Relaxed surfaces of La3Rh4P4 (Immm)

Miller indices refer to the conventional cell with roughly a = 4.1 Å, b = 4.1 Å, c = 24.6 Å. A slab's termination, or an adsorbate's site, needn't be the most stable one. Unless it was free, the lattice is the bulk crystal's, which may come from another functional.

A (001) slab (3 La, 4 P and 4 Rh atoms), relaxed in RPBE with the first 5 atoms held:
11
Lattice="4.1053 0 0 0 4.1528 0 0 0 26.7914" pbc="T T F"
Rh 0 2.076 11.434
La 2.053 0 12.615
P 0 2.076 13.83
Rh 2.053 2.076 15.141
Rh 0 0 15.264
P 0 0 8.013
La 2.053 2.076 8.794
P 0 0 10.263
P 2.053 0 16.465
La 0 2.076 17.906
Rh 2.053 0 18.698

A (001) slab with CO added as an adsorbate (1 C, 6 La, 1 O, 8 P and 8 Rh atoms), relaxed in RPBE with the first 16 atoms held:
24
Lattice="4.1053 4.1528 0 -4.1053 4.1528 0 0 0 26.7914" pbc="T T F"
P 0 0 6.763
P 0 4.153 6.763
La -2.053 2.076 7.544
La 2.053 2.076 7.544
P 0 0 9.013
P 0 4.153 9.013
Rh 0 2.076 10.184
Rh 0 6.229 10.184
La -2.053 4.153 11.365
La 2.053 4.153 11.365
P 0 2.076 12.58
P 0 6.229 12.58
Rh -2.053 2.076 13.891
Rh 2.053 2.076 13.891
Rh 0 0 14.014
Rh 0 4.153 14.014
P -2.053 4.152 15.195
P 2.053 4.153 15.248
La 0 2.075 16.674
La -0.001 6.228 16.674
Rh -2.053 4.15 17.424
Rh 2.049 4.151 17.629
C 2.042 4.148 19.524
O 2.034 4.144 20.688

A (001) slab with CO added as an adsorbate (1 C, 6 La, 1 O, 8 P and 8 Rh atoms), relaxed in RPBE with the first 16 atoms held:
24
Lattice="4.1053 4.1528 0 -4.1053 4.1528 0 0 0 26.7914" pbc="T T F"
P 0 0 6.763
P 0 4.153 6.763
La -2.053 2.076 7.544
La 2.053 2.076 7.544
P 0 0 9.013
P 0 4.153 9.013
Rh 0 2.076 10.184
Rh 0 6.229 10.184
La -2.053 4.153 11.365
La 2.053 4.153 11.365
P 0 2.076 12.58
P 0 6.229 12.58
Rh -2.053 2.076 13.891
Rh 2.053 2.076 13.891
Rh 0 0 14.014
Rh 0 4.153 14.014
P -2.02 4.154 15.239
P 2.02 4.154 15.239
La 0 1.93 16.588
La 0 6.379 16.585
Rh -1.568 4.153 17.533
Rh 1.568 4.153 17.533
C 0 4.159 18.934
O 0 4.178 20.12

A (107) slab (12 La, 16 P and 16 Rh atoms), relaxed in r2SCAN:
44
Lattice="4.1125 0 0 -2.0562 18.7824 0 0 0 25.0165" pbc="T T F"
P 0.002 14.98 8.181
Rh -0.001 3.887 8.273
P -0.001 1.577 8.416
Rh 2.059 9.522 8.369
P 0.002 10.407 8.412
La 2.058 12.693 8.45
La 0 18.033 8.541
La -0.002 7.223 8.57
P 2.055 4.781 8.859
Rh 2.058 15.84 8.915
Rh 2.056 2.329 9.33
Rh 2.055 6.537 10.539
Rh 0 0.818 10.613
P 0.002 11.903 10.704
P 2.056 17.247 10.788
La 0 4.145 11.186
La 2.057 9.591 11.179
La 0.001 14.919 11.166
P 2.055 1.729 11.597
Rh 2.058 12.658 11.635
P 0 7.137 11.651
Rh 0 18.138 11.915
Rh 2.056 16.573 13.102
Rh 2.055 3.27 13.381
P 0 8.791 13.365
P 2.057 14.2 13.419
La 2.056 6.338 13.838
La 0 11.784 13.831
La -0.001 1.01 13.851
P 0 17.464 14.229
P -0.002 4.026 14.313
Rh 0 15.111 14.403
Rh 2.057 9.392 14.477
Rh 2.057 13.6 15.686
Rh 2.055 0.088 16.101
P 2.057 11.147 16.158
La 0.002 8.706 16.447
La 2.056 16.678 16.475
La 2.054 3.236 16.566
P -0.002 5.522 16.604
Rh 2.054 6.407 16.647
P 0.001 14.351 16.6
Rh 0.001 12.041 16.744
P -0.002 0.949 16.835

A (114) slab (12 La, 16 P and 16 Rh atoms), relaxed in r2SCAN:
44
Lattice="5.7879 0 0 2.8377 13.5309 0 0 0 24.9443" pbc="T T F"
P 4.422 4.945 8.032
P 2.843 8.761 8.098
La 1.505 6.038 8.25
La 5.876 9.819 8.471
Rh 7.362 12.818 8.477
Rh 4.47 7.157 8.701
La 1.527 0.325 8.759
Rh 5.785 3.219 8.821
P 3.014 10.938 8.76
Rh 3.052 3.265 8.855
P 4.39 1.404 9.351
P 1.508 3.68 10.488
P 5.852 7.465 10.589
Rh 4.407 11.397 10.666
La 4.416 4.801 11.121
La 3 8.587 11.134
Rh 2.966 1.793 11.235
Rh 5.869 1.852 11.254
La 7.315 12.39 11.251
Rh 1.546 5.843 11.468
P 5.906 9.682 11.541
P 4.396 13.504 11.818
P 4.427 2.418 13.127
P 2.917 6.239 13.403
Rh 7.276 10.079 13.476
Rh 0.116 0.539 13.69
Rh 3.019 0.598 13.709
La 1.507 3.532 13.693
La 5.823 7.335 13.81
La 4.407 11.121 13.823
Rh 4.416 4.525 14.279
P 2.97 8.457 14.355
P 7.314 12.242 14.456
P 1.595 0.987 15.593
Rh 3.038 12.703 16.124
Rh 5.771 12.657 16.089
La 4.457 2.066 16.185
P 5.809 4.984 16.184
Rh 4.353 8.765 16.243
Rh 1.461 3.104 16.467
La 2.947 6.103 16.473
La 7.317 9.884 16.695
P 5.979 7.161 16.846
P 4.401 10.977 16.912

A (001) slab (6 La, 8 P and 8 Rh atoms), relaxed in r2SCAN:
22
Lattice="4.1125 0 0 0 8.1454 0 0 0 27.8707" pbc="T T F"
La 0 8.131 8.088
P 2.056 1.86 9.106
P 2.056 6.306 9.07
Rh 0 2.065 10.259
Rh 0 6.077 10.279
La 2.056 4.088 11.161
La 2.056 8.136 11.457
P 0 2.057 12.606
P 0 6.092 12.611
Rh 0 4.092 13.884
Rh 0 8.122 13.913
Rh 2.056 2.06 13.958
Rh 2.056 6.09 13.986
P 2.056 4.09 15.26
P 2.056 8.125 15.265
La 0 2.046 16.414
La 0 6.094 16.709
Rh 2.056 4.105 17.591
Rh 2.056 8.117 17.612
P 0 0.176 18.765
P 0 3.876 18.801
La 2.056 2.05 19.783

A (105) slab (12 La, 16 P and 16 Rh atoms), relaxed in r2SCAN:
44
Lattice="4.1125 0 0 -2.0562 15.9141 0 0 0 28.3283" pbc="T T F"
P 0 5.311 8.163
La 2.056 2.87 8.603
P 0 15.709 8.757
Rh 2.056 5.782 9.018
Rh 0 0.74 9.344
La 2.056 13.465 9.346
P 0 11.2 9.724
Rh 2.056 10.317 9.81
La 0 7.976 10.189
Rh 0 4.65 10.475
P 0 2.371 10.984
P 2.056 5.692 11.288
La 2.056 0.133 11.739
P 0 12.966 11.658
Rh 2.056 3.409 11.946
Rh 2.056 7.651 12.512
Rh 2.056 13.889 12.479
La 2.056 10.761 12.553
Rh 0 2.044 13.366
P 0 8.443 13.425
La 0 5.404 13.597
P 2.056 15.674 14.046
P 2.056 3.126 14.282
La 0 13.396 14.731
P 0 10.357 14.903
Rh 2.056 0.841 14.962
Rh 2.056 4.911 15.849
La 2.056 8.038 15.775
Rh 2.056 11.148 15.816
Rh 2.056 15.391 16.383
La 0 2.752 16.589
P 0 5.834 16.671
P 2.056 13.108 17.04
P 2.056 0.515 17.344
Rh 0 14.149 17.853
La 0 10.824 18.14
Rh 2.056 8.482 18.518
P 0 7.599 18.605
Rh 2.056 2.145 18.984
La 2.056 5.335 18.983
Rh 2.056 13.018 19.31
P 0 3.09 19.571
La 0 0.016 19.725
P 0 13.488 20.165

A (103) slab (9 La, 12 P and 12 Rh atoms), relaxed in r2SCAN:
33
Lattice="4.1125 0 0 -2.0562 13.6715 0 0 0 27.0404" pbc="T T F"
La 2.056 1.63 8.103
P 0 12.177 8.676
Rh 2.056 13.434 8.962
Rh 0 3.728 9.359
P 2.056 4.774 9.484
La 2.056 10.214 9.677
P 0 1.638 10.33
Rh 2.056 7.033 10.505
P 0 8.089 10.923
Rh 2.056 2.761 10.959
La 0 13.211 11.457
La 0 5.142 11.967
P 0 10.125 12.173
Rh 2.056 11.218 12.611
Rh 0 1.791 12.659
P 2.056 3.1 13.292
La 2.056 8.212 13.52
P 2.056 13.324 13.748
Rh 2.056 0.962 14.381
Rh 2.056 5.206 14.43
P 0 6.299 14.867
La 0 11.281 15.073
La 0 3.213 15.584
P 0 8.335 16.117
Rh 2.056 13.663 16.081
Rh 2.056 9.391 16.535
P 2.056 1.115 16.711
La 2.056 6.21 17.364
P 2.056 11.649 17.556
Rh 0 12.695 17.681
Rh 2.056 2.99 18.079
P 0 4.247 18.364
La 0 1.123 18.937
